Relaxed structures from a DFT study of these cases:
- MoCl5 adsorbed on a full inhibitor layer of CF3COOH (bound by CF3COOH + OH* → C2O2F3* + H2O; 3.4 per nm²) on amorphous SiO2 with 4.1 OH per nm²
- the reaction [C2F3O2]* + MoCl5 → Cl* + [C2F3O2]MoCl4 at a full inhibitor layer of CF3COOH (bound by CF3COOH + OH* → C2O2F3* + H2O; 3.4 per nm²) on amorphous SiO2 with 4.1 OH per nm²
- the reaction O-H* + MoCl5 → O-MoCl4* + HCl at a full inhibitor layer of CF3COOH (bound by CF3COOH + OH* → C2O2F3* + H2O; 3.4 per nm²) on amorphous SiO2 with 4.1 OH per nm²
- MoCl5 adsorbed on a full inhibitor layer of CF3COOH (bound by CF3COOH + OH* → C2O2F3* + H2O; 3.4 per nm²), less one molecule per cell, on amorphous SiO2 with 4.1 OH per nm²
- the reaction O-H* + MoCl5 → O-MoCl4* + HCl at a full inhibitor layer of CF3COOH (bound by CF3COOH + OH* → C2O2F3* + H2O; 3.4 per nm²), less one molecule per cell, on amorphous SiO2 with 4.1 OH per nm²
- the reaction [C2F3O2]* + MoCl5 → Cl* + [C2F3O2]MoCl4 at a full inhibitor layer of CF3COOH (bound by CF3COOH + OH* → C2O2F3* + H2O; 3.4 per nm²), less one molecule per cell, on amorphous SiO2 with 4.1 OH per nm²

They can include metastable forms and reference structures, such as a clean host or a free molecule. Learned potentials proposed many of the starting structures, and made any amorphous part.

A slab (C10Cl5F15H7MoO65Si29, net moment 1 μB), relaxed in r2SCAN+rVV10 with the first 34 atoms held:
132
Lattice="12.0481 0 0 -0.1842 12.0409 0 0 0 27.5" pbc="T T F"
H 6.495 8.504 6
H 1.397 2.37 6.221
H 5.891 4.253 6.189
H 11.44 11.547 6.235
O 0.269 11.591 6.618
O 0.771 2.226 6.933
O 8.161 3.645 7.092
H 10.633 4.226 7.212
Si 6.606 3.958 7.436
Si 6.571 8.685 7.449
Si 0.771 0.764 7.654
O 7.192 10.182 7.743
H 2.94 4.14 7.884
Si 9.444 3.98 8.027
O 5.941 2.668 8.148
O 7.549 7.546 8.092
O 5.076 8.57 8.086
O 2.237 0.405 8.21
O 6.488 5.182 8.481
O 9.145 0.083 8.704
O 11.695 0.874 8.784
O 9.067 5.368 8.81
O 3.884 10.753 8.875
O 9.703 2.679 8.951
Si 7.654 6.183 8.968
Si 7.948 10.878 9
Si 3.326 0.06 9.347
Si 10.2 1.178 9.301
Si 4.285 9.267 9.312
O 8.806 9.659 9.647
O 2.968 8.441 9.835
O 6.863 11.426 10.101
O 5.329 9.28 10.562
O 2.308 11.819 10.685
Si 3.008 4.3 9.327
O 3.008 5.895 9.458
O 4.472 1.163 9.658
Si 5.351 2.519 9.656
O 4.378 3.751 9.987
O 1.8 3.586 10.138
O 7.324 6.444 10.522
Si 2.84 7.021 10.575
O 6.534 2.627 10.772
O 10.339 1.118 10.909
Si 9.192 9.481 11.219
O 1.398 6.766 11.282
O 10.668 10.026 11.495
O 11.741 3.3 11.555
O 4.124 7.031 11.58
Si 1.316 3.317 11.664
O 9.019 7.967 11.738
Si 7.111 11.498 11.708
O 9.033 3.195 11.756
Si 10.457 2.398 11.909
Si 4.974 8.387 11.92
Si 7.596 2.464 11.974
Si 7.686 7.072 11.955
Si 2.002 0.288 12.135
O 7.932 0.885 12.082
O 8.163 10.361 12.097
O 1.961 1.921 12.208
O 0.315 11.81 12.315
O 6.415 7.928 12.501
O 1.748 4.573 12.623
O 5.869 11.324 12.74
Si 1.212 6.108 12.767
Si 11.397 10.636 12.801
O 4.024 9.241 12.903
O 8.039 5.914 13.021
O 2.772 11.592 13.212
O 10.721 1.884 13.415
O 11.752 6.04 13.408
O 0.155 9.381 13.414
O 7.042 2.853 13.458
O 1.921 7.258 13.677
O 10.326 11.325 13.832
Si 3.345 10.273 13.96
Si 10.229 0.757 14.438
Si 1.119 8.498 14.372
Si 5.849 11.416 14.368
F 4.59 5.613 14.525
Si 8.586 5.601 14.495
O 9.195 4.113 14.586
Si 7.333 1.969 14.791
O 6.151 0.879 14.883
O 8.711 1.124 14.856
Si 11.323 6.465 14.925
O 2.252 9.517 14.883
O 7.192 10.569 14.909
O 4.522 10.762 14.942
O 9.727 6.644 14.975
O 1.071 0.42 15.219
O 6.663 7.826 15.336
F 9.355 9.234 15.292
O 0.09 7.777 15.417
H 9.515 3.831 15.468
O 7.26 5.663 15.507
C 6.395 6.676 15.528
O 1.795 5.073 15.588
C 4.944 6.179 15.697
O 11.013 0.831 15.899
F 4.126 7.192 15.943
O 11.641 5.253 16.033
C 0.228 0.457 16.071
C 7.334 10.148 16.142
O 7.096 2.838 16.18
C 0.84 4.842 16.271
C 8.754 9.609 16.415
F 4.833 5.27 16.659
F 9.464 10.622 16.947
O 6.49 10.251 16.999
O 9.107 3.281 17.104
C 7.906 3.212 17.153
F 8.744 8.599 17.268
F 0.12 2.921 17.428
F 0.401 10.668 17.464
C 0.34 12.012 17.509
C 0.904 4.006 17.565
F 2.143 3.611 17.806
F 1.699 0.436 17.92
Cl 3.624 9.742 18.039
F 11.633 0.318 18.381
F 5.86 3.4 18.397
C 7.161 3.649 18.439
F 0.456 4.716 18.6
F 7.341 4.97 18.586
Cl 5.6 0.309 18.653
Cl 6.055 7.876 18.793
Mo 5.624 10.116 19.131
F 7.694 3.029 19.488
Cl 7.811 10.375 19.818
Cl 4.787 10.144 21.177

A slab (C10Cl5F15H7MoO65Si29, net moment 1 μB), relaxed in r2SCAN+rVV10 with the first 34 atoms held:
132
Lattice="12.0481 0 0 -0.1842 12.0409 0 0 0 27.5" pbc="T T F"
H 6.495 8.504 6
H 1.397 2.37 6.221
H 5.891 4.253 6.189
H 11.44 11.547 6.235
O 0.269 11.591 6.618
O 0.771 2.226 6.933
O 8.161 3.645 7.092
H 10.633 4.226 7.212
Si 6.606 3.958 7.436
Si 6.571 8.685 7.449
Si 0.771 0.764 7.654
O 7.192 10.182 7.743
H 2.94 4.14 7.884
Si 9.444 3.98 8.027
O 5.941 2.668 8.148
O 7.549 7.546 8.092
O 5.076 8.57 8.086
O 2.237 0.405 8.21
O 6.488 5.182 8.481
O 9.145 0.083 8.704
O 11.695 0.874 8.784
O 9.067 5.368 8.81
O 3.884 10.753 8.875
O 9.703 2.679 8.951
Si 7.654 6.183 8.968
Si 7.948 10.878 9
Si 3.326 0.06 9.347
Si 10.2 1.178 9.301
Si 4.285 9.267 9.312
O 8.806 9.659 9.647
O 2.968 8.441 9.835
O 6.863 11.426 10.101
O 5.329 9.28 10.562
O 2.308 11.819 10.685
Si 2.995 4.297 9.328
O 2.971 5.891 9.48
O 4.468 1.167 9.661
Si 5.347 2.525 9.654
O 4.369 3.756 9.981
O 1.792 3.57 10.134
O 7.33 6.45 10.524
Si 2.833 7.03 10.585
O 6.53 2.651 10.763
O 10.34 1.113 10.905
Si 9.202 9.481 11.214
O 1.387 6.828 11.301
O 11.732 3.305 11.547
O 10.687 10.021 11.466
O 4.122 7.032 11.584
Si 1.304 3.32 11.664
O 9.019 7.972 11.744
Si 7.118 11.494 11.711
O 9.032 3.194 11.75
Si 10.452 2.396 11.901
Si 4.975 8.389 11.92
O 7.915 0.894 12.048
Si 7.59 2.473 11.965
Si 7.69 7.069 11.966
Si 2.008 0.296 12.134
O 8.195 10.378 12.095
O 1.958 1.928 12.209
O 0.325 11.819 12.347
O 6.411 7.927 12.508
O 1.728 4.596 12.6
Si 1.174 6.121 12.752
Si 11.421 10.607 12.778
O 5.907 11.284 12.774
O 3.999 9.252 12.874
O 8.044 5.913 13.03
O 2.755 11.614 13.246
O 0.22 9.349 13.328
O 10.74 1.849 13.389
O 7.033 2.855 13.445
O 11.715 6.076 13.386
O 1.912 7.181 13.749
O 10.357 11.272 13.83
Si 3.347 10.272 13.954
Si 10.217 0.715 14.386
Si 1.121 8.484 14.364
Si 5.865 11.403 14.404
Si 8.579 5.587 14.515
O 9.195 4.107 14.576
O 8.689 1.066 14.735
Si 7.328 1.95 14.766
O 6.122 0.886 14.871
Si 11.298 6.489 14.919
O 2.249 9.511 14.871
O 4.524 10.739 14.941
O 9.704 6.65 14.999
O 7.192 10.597 15.025
H 9.703 3.794 15.348
O 1.003 3.575 15.434
O 0.037 7.831 15.385
O 6.794 7.857 15.426
F 4.627 5.205 15.457
O 7.235 5.654 15.496
C 6.461 6.721 15.617
F 4.195 7.322 15.608
F 9.36 9.306 15.608
O 11.085 0.78 15.807
O 11.706 5.298 15.972
C 5.016 6.355 16.024
O 7.227 2.878 16.126
C 0.727 4.503 16.13
C 7.293 10.276 16.299
C 10.978 1.696 16.745
O 10.415 2.759 16.658
C 8.699 9.754 16.671
F 2.057 6.176 17.084
O 6.42 10.435 17.115
F 9.393 10.787 17.183
C 7.513 2.352 17.328
F 4.922 6.237 17.343
C 1.562 4.95 17.352
O 7.93 1.251 17.527
F 2.569 4.123 17.572
F 8.626 8.797 17.581
Cl 3.752 9.555 17.93
F 0.238 0.116 17.979
C 11.671 1.288 18.068
F 8.081 4.451 18.231
F 0.522 2.225 18.39
C 7.267 3.398 18.433
F 6.006 3.832 18.391
F 0.806 5.037 18.443
Cl 4.896 0.5 18.729
F 10.752 1.228 19.031
Mo 5.428 10.378 19.24
F 7.518 2.886 19.624
Cl 6.172 8.206 19.571
Cl 7.466 11.161 19.828
Cl 4.394 10.418 21.212

A slab (C10Cl5F15H7MoO65Si29, net moment 1 μB), relaxed in r2SCAN+rVV10 with the first 34 atoms held:
132
Lattice="12.0481 0 0 -0.1842 12.0409 0 0 0 27.5" pbc="T T F"
H 6.495 8.504 6
H 1.397 2.37 6.221
H 5.891 4.253 6.189
H 11.44 11.547 6.235
O 0.269 11.591 6.618
O 0.771 2.226 6.933
O 8.161 3.645 7.092
H 10.633 4.226 7.212
Si 6.606 3.958 7.436
Si 6.571 8.685 7.449
Si 0.771 0.764 7.654
O 7.192 10.182 7.743
H 2.94 4.14 7.884
Si 9.444 3.98 8.027
O 5.941 2.668 8.148
O 7.549 7.546 8.092
O 5.076 8.57 8.086
O 2.237 0.405 8.21
O 6.488 5.182 8.481
O 9.145 0.083 8.704
O 11.695 0.874 8.784
O 9.067 5.368 8.81
O 3.884 10.753 8.875
O 9.703 2.679 8.951
Si 7.654 6.183 8.968
Si 7.948 10.878 9
Si 3.326 0.06 9.347
Si 10.2 1.178 9.301
Si 4.285 9.267 9.312
O 8.806 9.659 9.647
O 2.968 8.441 9.835
O 6.863 11.426 10.101
O 5.329 9.28 10.562
O 2.308 11.819 10.685
Si 3.007 4.296 9.322
O 3.011 5.894 9.422
O 4.472 1.165 9.657
Si 5.351 2.521 9.66
O 4.376 3.754 9.984
O 1.801 3.596 10.144
Si 2.842 7.014 10.54
O 7.343 6.383 10.554
O 6.513 2.643 10.799
O 10.307 1.092 10.906
O 1.381 6.79 11.208
Si 9.189 9.456 11.224
O 11.727 3.277 11.513
O 4.123 7.024 11.539
O 10.666 9.986 11.525
O 9.03 3.201 11.69
Si 1.296 3.317 11.663
Si 7.108 11.476 11.711
O 8.972 7.946 11.756
Si 10.438 2.391 11.876
Si 4.943 8.392 11.909
Si 7.602 2.479 11.979
Si 7.646 7.037 11.997
Si 1.968 0.289 12.123
O 7.861 0.887 12.118
O 8.199 10.378 12.095
O 1.948 1.927 12.209
O 0.264 11.844 12.269
O 6.377 7.932 12.499
O 1.674 4.604 12.609
Si 1.135 6.144 12.675
O 5.886 11.172 12.728
Si 11.388 10.653 12.812
O 3.972 9.226 12.885
O 7.906 5.97 13.22
O 11.652 6.162 13.238
O 2.706 11.564 13.2
O 10.643 1.913 13.392
O 0.197 9.421 13.399
O 7.201 2.93 13.497
O 1.872 7.212 13.656
O 10.325 11.339 13.865
F 4.342 6.17 14.018
Si 3.312 10.266 13.954
Si 1.115 8.49 14.354
Si 5.859 11.33 14.353
Si 10.235 0.787 14.455
O 6.154 0.845 14.683
Si 7.321 1.928 14.768
Si 8.206 6.339 14.784
Si 11.221 6.548 14.77
O 9.682 6.973 14.779
O 8.729 1.145 14.922
O 2.267 9.463 14.895
O 4.472 10.81 14.913
F 5.875 5.03 15.004
O 7.161 10.545 15.035
O 1.018 0.074 15.173
C 5.039 6.07 15.152
O 7.081 7.476 15.194
O 0.662 3.39 15.322
C 5.766 7.414 15.411
O 0.063 7.767 15.361
O 11.437 5.204 15.684
O 5.112 8.349 15.749
O 11.134 1.025 15.833
C 0.322 0.584 16.005
C 0.396 4.364 15.956
F 9.339 9.284 16.018
O 6.971 2.791 16.104
O 8.238 5.336 16.072
F 4.201 5.805 16.143
F 4.297 2.581 16.246
C 7.258 10.435 16.376
C 8.7 10.126 16.828
F 9.387 11.292 16.829
F 4.876 0.655 17.06
F 1.562 6.06 17.123
C 4.932 1.964 17.245
C 1.188 4.776 17.227
O 6.397 10.633 17.171
C 6.424 2.447 17.283
F 2.275 4.026 17.349
C 0.77 0.709 17.475
F 2.087 0.588 17.569
Cl 9.674 3.362 17.711
F 0.401 1.87 18.019
H 8.076 1.965 18.044
Mo 8.444 5.396 17.968
Cl 10.238 6.763 18.015
O 7.139 1.656 18.065
Cl 6.193 4.203 18.128
F 8.723 9.658 18.062
Cl 7.011 7.185 18.237
F 0.011 11.758 18.175
F 0.45 4.643 18.327
F 4.316 2.241 18.392
Cl 8.499 5.006 20.206

A slab (C10Cl4F15H6MoO65Si29, net moment 1 μB), relaxed in r2SCAN+rVV10 with the first 34 atoms held:
130
Lattice="12.0481 0 0 -0.1842 12.0409 0 0 0 27.5" pbc="T T F"
H 6.495 8.504 6
H 1.397 2.37 6.221
H 5.891 4.253 6.189
H 11.44 11.547 6.235
O 0.269 11.591 6.618
O 0.771 2.226 6.933
O 8.161 3.645 7.092
H 10.633 4.226 7.212
Si 6.606 3.958 7.436
Si 6.571 8.685 7.449
Si 0.771 0.764 7.654
O 7.192 10.182 7.743
H 2.94 4.14 7.884
Si 9.444 3.98 8.027
O 5.941 2.668 8.148
O 7.549 7.546 8.092
O 5.076 8.57 8.086
O 2.237 0.405 8.21
O 6.488 5.182 8.481
O 9.145 0.083 8.704
O 11.695 0.874 8.784
O 9.067 5.368 8.81
O 3.884 10.753 8.875
O 9.703 2.679 8.951
Si 7.654 6.183 8.968
Si 7.948 10.878 9
Si 3.326 0.06 9.347
Si 10.2 1.178 9.301
Si 4.285 9.267 9.312
O 8.806 9.659 9.647
O 2.968 8.441 9.835
O 6.863 11.426 10.101
O 5.329 9.28 10.562
O 2.308 11.819 10.685
Si 3.008 4.297 9.324
O 3.023 5.894 9.425
O 4.473 1.164 9.658
Si 5.35 2.52 9.657
O 4.375 3.75 9.987
O 1.803 3.599 10.151
Si 2.855 7.013 10.544
O 7.343 6.389 10.555
O 6.523 2.647 10.783
O 10.311 1.09 10.908
O 1.398 6.781 11.216
Si 9.185 9.45 11.225
O 11.738 3.265 11.537
O 4.133 7.024 11.547
O 10.67 9.968 11.515
O 9.042 3.199 11.691
Si 1.307 3.312 11.672
Si 7.107 11.479 11.705
O 8.974 7.942 11.758
Si 10.445 2.382 11.887
Si 4.953 8.395 11.913
Si 7.609 2.486 11.962
Si 7.642 7.039 12.007
Si 1.971 0.283 12.126
O 7.859 0.892 12.116
O 8.199 10.383 12.092
O 1.958 1.92 12.215
O 0.267 11.834 12.263
O 6.393 7.968 12.496
O 1.689 4.593 12.623
Si 1.153 6.136 12.683
O 5.861 11.193 12.698
Si 11.395 10.636 12.798
O 3.975 9.225 12.891
O 7.865 5.978 13.232
O 11.669 6.157 13.233
O 2.708 11.56 13.209
O 10.634 1.899 13.409
O 0.219 9.416 13.391
O 7.197 2.942 13.477
O 1.893 7.201 13.666
O 10.315 11.315 13.836
Si 3.313 10.259 13.958
F 4.537 6.442 14.119
Si 5.834 11.367 14.319
Si 10.21 0.75 14.44
Si 1.123 8.477 14.355
O 6.082 0.892 14.629
Si 7.302 1.911 14.718
O 9.681 6.985 14.738
Si 8.22 6.303 14.804
Si 11.208 6.551 14.755
O 8.687 1.089 14.886
O 2.276 9.451 14.905
O 4.484 10.79 14.919
O 7.159 10.577 14.955
O 0.983 0.129 15.134
O 7.157 7.49 15.269
O 0.611 3.356 15.43
C 4.984 6.352 15.38
O 0.065 7.759 15.354
F 5.626 5.172 15.472
O 11.402 5.198 15.665
C 5.899 7.571 15.68
F 9.345 9.391 15.83
O 11.051 0.915 15.867
C 0.279 0.57 15.997
C 0.337 4.364 16.008
O 8.238 5.2 15.959
F 4.258 2.729 16.108
O 7.069 2.766 16.091
F 3.945 6.329 16.197
O 5.428 8.547 16.181
C 7.412 10.759 16.256
C 8.651 10.012 16.78
O 6.794 11.464 16.997
C 6.353 2.966 17.145
C 4.92 2.369 17.217
F 1.36 6.113 17.249
F 4.942 1.049 17.293
C 1.071 4.808 17.301
F 2.201 4.127 17.435
F 9.465 10.899 17.37
C 0.777 0.715 17.451
F 2.103 0.767 17.475
Cl 9.654 3.193 17.612
F 8.265 9.125 17.696
F 0.292 1.803 18.049
Mo 8.465 5.098 17.963
Cl 10.056 6.681 17.977
O 6.738 3.664 18.063
F 0.191 11.679 18.142
F 4.302 2.856 18.279
Cl 6.645 6.441 18.273
F 0.31 4.59 18.375
Cl 8.658 4.829 20.224

A slab (C10F15H7O65Si29), relaxed in r2SCAN+rVV10 with the first 34 atoms held:
126
Lattice="12.0481 0 0 -0.1842 12.0409 0 0 0 27.5" pbc="T T F"
H 6.495 8.504 6
H 1.397 2.37 6.221
H 5.891 4.253 6.189
H 11.44 11.547 6.235
O 0.269 11.591 6.618
O 0.771 2.226 6.933
O 8.161 3.645 7.092
H 10.633 4.226 7.212
Si 6.606 3.958 7.436
Si 6.571 8.685 7.449
Si 0.771 0.764 7.654
O 7.192 10.182 7.743
H 2.94 4.14 7.884
Si 9.444 3.98 8.027
O 5.941 2.668 8.148
O 7.549 7.546 8.092
O 5.076 8.57 8.086
O 2.237 0.405 8.21
O 6.488 5.182 8.481
O 9.145 0.083 8.704
O 11.695 0.874 8.784
O 9.067 5.368 8.81
O 3.884 10.753 8.875
O 9.703 2.679 8.951
Si 7.654 6.183 8.968
Si 7.948 10.878 9
Si 3.326 0.06 9.347
Si 10.2 1.178 9.301
Si 4.285 9.267 9.312
O 8.806 9.659 9.647
O 2.968 8.441 9.835
O 6.863 11.426 10.101
O 5.329 9.28 10.562
O 2.308 11.819 10.685
Si 2.992 4.294 9.334
O 2.973 5.888 9.487
O 4.471 1.164 9.659
Si 5.347 2.523 9.653
O 4.369 3.752 9.982
O 1.791 3.571 10.148
O 7.306 6.463 10.515
Si 2.839 7.031 10.589
O 6.537 2.645 10.758
O 10.331 1.099 10.906
Si 9.212 9.479 11.211
O 1.397 6.831 11.314
O 10.701 9.995 11.475
O 11.743 3.272 11.578
O 4.129 7.04 11.586
O 9.045 3.186 11.736
Si 1.314 3.31 11.682
O 9.013 7.969 11.732
Si 7.118 11.484 11.71
Si 10.454 2.373 11.914
Si 7.675 7.081 11.949
Si 4.975 8.398 11.928
Si 7.602 2.473 11.954
Si 2.002 0.292 12.135
O 7.899 0.887 12.073
O 8.209 10.381 12.092
O 1.98 1.924 12.222
O 0.304 11.835 12.302
O 6.416 7.944 12.527
O 1.734 4.595 12.61
Si 1.185 6.119 12.762
Si 11.431 10.618 12.775
O 5.908 11.236 12.766
O 4.011 9.246 12.905
O 8.032 5.915 13
O 2.749 11.585 13.227
O 0.261 9.384 13.335
O 10.681 1.824 13.409
O 7.084 2.874 13.44
O 11.717 6.084 13.386
O 1.916 7.178 13.765
O 10.335 11.255 13.819
Si 3.342 10.274 13.972
Si 10.204 0.687 14.42
Si 1.135 8.492 14.369
Si 5.861 11.398 14.391
O 5.455 5.169 14.472
Si 8.541 5.678 14.499
O 9.169 4.202 14.631
Si 7.324 1.945 14.741
O 6.104 0.904 14.782
O 8.679 1.057 14.823
Si 11.272 6.531 14.894
O 9.68 6.753 14.936
O 2.282 9.479 14.907
O 0.368 3.508 15.023
O 4.511 10.774 14.959
O 7.126 10.53 15.061
O 0.957 0.057 15.314
C 5.97 5.854 15.299
O 0.029 7.854 15.38
H 9.434 3.882 15.516
O 7.282 5.977 15.546
F 5.233 8.046 15.688
O 10.949 0.766 15.908
C 0.271 4.229 15.97
O 11.669 5.39 16.033
F 9.585 9.719 16.034
C 0.128 0.307 16.14
O 7.126 2.818 16.138
F 3.879 6.443 16.233
C 5.156 6.803 16.209
C 7.444 10.696 16.353
F 7.983 8.422 16.717
C 8.49 9.656 16.808
O 9.128 3.209 17.107
O 7.01 11.53 17.09
C 7.933 3.071 17.153
F 1.564 2.756 17.285
C 0.927 3.925 17.334
F 5.619 6.846 17.455
C 0.343 0.024 17.643
F 1.817 4.88 17.627
F 11.677 10.855 17.905
F 1.451 12.03 17.937
F 8.846 9.881 18.063
F 0.013 3.881 18.305
F 6.224 4.221 18.289
F 11.785 0.92 18.421
C 7.122 3.237 18.457
F 6.471 2.111 18.742
F 7.92 3.552 19.465

A slab (C10Cl5F15H7MoO65Si29, net moment 1 μB), relaxed in r2SCAN+rVV10 with the first 34 atoms held:
132
Lattice="12.0481 0 0 -0.1842 12.0409 0 0 0 27.5" pbc="T T F"
H 6.495 8.504 6
H 1.397 2.37 6.221
H 5.891 4.253 6.189
H 11.44 11.547 6.235
O 0.269 11.591 6.618
O 0.771 2.226 6.933
O 8.161 3.645 7.092
H 10.633 4.226 7.212
Si 6.606 3.958 7.436
Si 6.571 8.685 7.449
Si 0.771 0.764 7.654
O 7.192 10.182 7.743
H 2.94 4.14 7.884
Si 9.444 3.98 8.027
O 5.941 2.668 8.148
O 7.549 7.546 8.092
O 5.076 8.57 8.086
O 2.237 0.405 8.21
O 6.488 5.182 8.481
O 9.145 0.083 8.704
O 11.695 0.874 8.784
O 9.067 5.368 8.81
O 3.884 10.753 8.875
O 9.703 2.679 8.951
Si 7.654 6.183 8.968
Si 7.948 10.878 9
Si 3.326 0.06 9.347
Si 10.2 1.178 9.301
Si 4.285 9.267 9.312
O 8.806 9.659 9.647
O 2.968 8.441 9.835
O 6.863 11.426 10.101
O 5.329 9.28 10.562
O 2.308 11.819 10.685
Si 2.991 4.297 9.333
O 2.961 5.892 9.477
O 4.474 1.167 9.662
Si 5.355 2.526 9.671
O 4.37 3.756 9.98
O 1.786 3.586 10.155
O 7.31 6.446 10.522
Si 2.839 7.026 10.59
O 6.507 2.651 10.835
O 10.319 1.09 10.905
Si 9.233 9.472 11.2
O 1.411 6.809 11.34
O 10.734 9.969 11.436
O 11.728 3.264 11.579
O 4.143 7.025 11.568
Si 1.302 3.306 11.681
O 9.012 7.966 11.719
Si 7.131 11.462 11.709
O 9.031 3.172 11.777
Si 10.444 2.357 11.919
Si 7.652 7.108 11.944
Si 4.958 8.399 11.914
Si 7.589 2.459 12.029
Si 2.027 0.292 12.142
O 7.873 0.871 12.105
O 8.264 10.402 12.085
O 1.965 1.919 12.21
O 0.348 11.79 12.314
O 6.414 8.011 12.492
O 1.717 4.569 12.642
Si 11.471 10.563 12.743
Si 1.201 6.104 12.796
O 5.93 11.15 12.756
O 3.951 9.225 12.864
O 7.94 6.004 13.083
O 2.816 11.615 13.219
O 0.28 9.305 13.281
O 10.68 1.79 13.403
O 11.742 6.07 13.445
O 7.186 2.811 13.576
O 1.954 7.165 13.783
O 10.415 11.2 13.818
Si 3.355 10.275 13.948
F 3.972 2.585 14.197
Si 10.298 0.63 14.43
O 5.162 5.013 14.367
Si 1.164 8.483 14.362
Si 5.919 11.274 14.384
Si 8.303 6.159 14.642
O 6.195 0.769 14.803
Si 7.417 1.807 14.83
O 9.683 6.987 14.82
O 8.779 0.934 14.887
Si 11.234 6.608 14.9
O 2.258 9.534 14.885
O 4.56 10.659 14.939
O 7.234 10.453 15.015
O 1.201 0.526 15.17
O 8.436 4.684 15.238
O 11.948 3.486 15.265
C 3.885 3.238 15.352
C 4.87 4.437 15.375
O 0.078 7.866 15.402
F 2.639 3.742 15.456
Cl 6.891 7.332 15.576
O 11.113 0.69 15.874
F 9.547 9.563 15.895
C 0.359 0.426 16.015
H 8.901 4.489 16.063
O 11.4 5.5 16.122
C 11.903 4.267 16.163
O 7.226 2.476 16.334
F 4.072 2.384 16.354
C 7.35 10.437 16.351
O 5.288 4.702 16.599
Cl 3.617 6.995 16.577
C 8.728 9.958 16.866
O 6.519 10.804 17.127
O 9.243 2.995 17.2
C 8.105 2.627 17.313
F 0.288 10.545 17.32
C 0.486 11.877 17.408
F 9.301 10.988 17.506
F 0.929 2.764 17.643
C 0.42 3.991 17.576
F 1.937 0.051 17.739
F 8.582 8.96 17.738
F 1.404 4.869 17.836
Mo 5.213 6.106 17.942
F 11.927 0.309 18.367
Cl 7.386 5.519 18.394
F 11.536 4.127 18.516
C 7.515 2.202 18.679
F 7.62 0.871 18.772
F 6.227 2.532 18.794
Cl 5.621 8.164 18.757
Cl 4.091 5.207 19.588
F 8.196 2.751 19.677

A slab (C8ClF12H7O63Si29), relaxed in r2SCAN+rVV10 with the first 34 atoms held:
120
Lattice="12.0481 0 0 -0.1842 12.0409 0 0 0 27.5" pbc="T T F"
H 6.495 8.504 6
H 1.397 2.37 6.221
H 5.891 4.253 6.189
H 11.44 11.547 6.235
O 0.269 11.591 6.618
O 0.771 2.226 6.933
O 8.161 3.645 7.092
H 10.633 4.226 7.212
Si 6.606 3.958 7.436
Si 6.571 8.685 7.449
Si 0.771 0.764 7.654
O 7.192 10.182 7.743
H 2.94 4.14 7.884
Si 9.444 3.98 8.027
O 5.941 2.668 8.148
O 7.549 7.546 8.092
O 5.076 8.57 8.086
O 2.237 0.405 8.21
O 6.488 5.182 8.481
O 9.145 0.083 8.704
O 11.695 0.874 8.784
O 9.067 5.368 8.81
O 3.884 10.753 8.875
O 9.703 2.679 8.951
Si 7.654 6.183 8.968
Si 7.948 10.878 9
Si 3.326 0.06 9.347
Si 10.2 1.178 9.301
Si 4.285 9.267 9.312
O 8.806 9.659 9.647
O 2.968 8.441 9.835
O 6.863 11.426 10.101
O 5.329 9.28 10.562
O 2.308 11.819 10.685
Si 2.986 4.293 9.334
O 2.957 5.886 9.488
O 4.47 1.167 9.659
Si 5.346 2.526 9.656
O 4.366 3.756 9.981
O 1.787 3.563 10.148
O 7.305 6.465 10.514
Si 2.837 7.031 10.59
O 6.524 2.654 10.776
O 10.321 1.096 10.907
Si 9.221 9.474 11.206
O 1.398 6.837 11.324
O 10.716 9.979 11.455
O 11.736 3.266 11.577
O 4.136 7.031 11.577
O 9.035 3.175 11.748
Si 1.307 3.306 11.682
O 9.013 7.967 11.731
Si 7.121 11.472 11.711
Si 10.448 2.366 11.92
Si 4.974 8.395 11.924
Si 7.589 2.472 11.974
Si 7.673 7.081 11.952
Si 2.008 0.29 12.138
O 7.869 0.885 12.09
O 8.237 10.394 12.087
O 1.979 1.922 12.225
O 0.313 11.824 12.291
O 6.416 7.955 12.519
O 1.729 4.592 12.608
Si 1.179 6.117 12.768
Si 11.443 10.603 12.756
O 5.92 11.181 12.766
O 3.989 9.23 12.891
O 8.011 5.908 12.997
O 2.766 11.586 13.224
O 0.275 9.368 13.311
O 10.686 1.811 13.41
O 11.713 6.087 13.386
O 7.081 2.87 13.472
O 1.919 7.165 13.779
O 10.353 11.238 13.804
Si 3.341 10.265 13.964
Si 10.22 0.664 14.416
Si 1.134 8.486 14.365
Si 5.877 11.347 14.391
Si 8.524 5.691 14.507
O 9.213 4.234 14.597
O 6.114 0.859 14.758
O 8.693 1.024 14.819
Si 7.331 1.903 14.752
Si 11.246 6.549 14.885
O 9.66 6.8 14.892
O 2.272 9.484 14.903
O 0.32 3.538 15.046
O 4.525 10.722 14.956
O 7.146 10.496 15.073
O 1.001 0.167 15.237
O 0.019 7.863 15.372
H 9.423 3.881 15.485
Cl 6.958 5.921 15.772
O 10.968 0.714 15.905
C 0.178 4.241 16.001
O 11.613 5.421 16.049
F 9.574 9.696 15.965
C 0.17 0.292 16.089
O 7.132 2.721 16.176
C 7.444 10.695 16.367
C 8.571 9.755 16.851
F 8.086 8.519 17.019
C 7.958 3.05 17.15
O 9.147 3.223 17.057
O 6.925 11.486 17.096
F 1.314 2.684 17.364
C 0.737 3.886 17.398
C 0.239 11.894 17.548
F -0.102 10.593 17.63
F 1.663 4.788 17.748
F 1.523 12.009 17.857
F 9.054 10.186 18.008
F 6.092 3.914 18.337
F 11.826 3.878 18.321
F 11.742 0.534 18.427
C 7.209 3.198 18.494
F 6.878 1.984 18.943
F 7.983 3.797 19.388
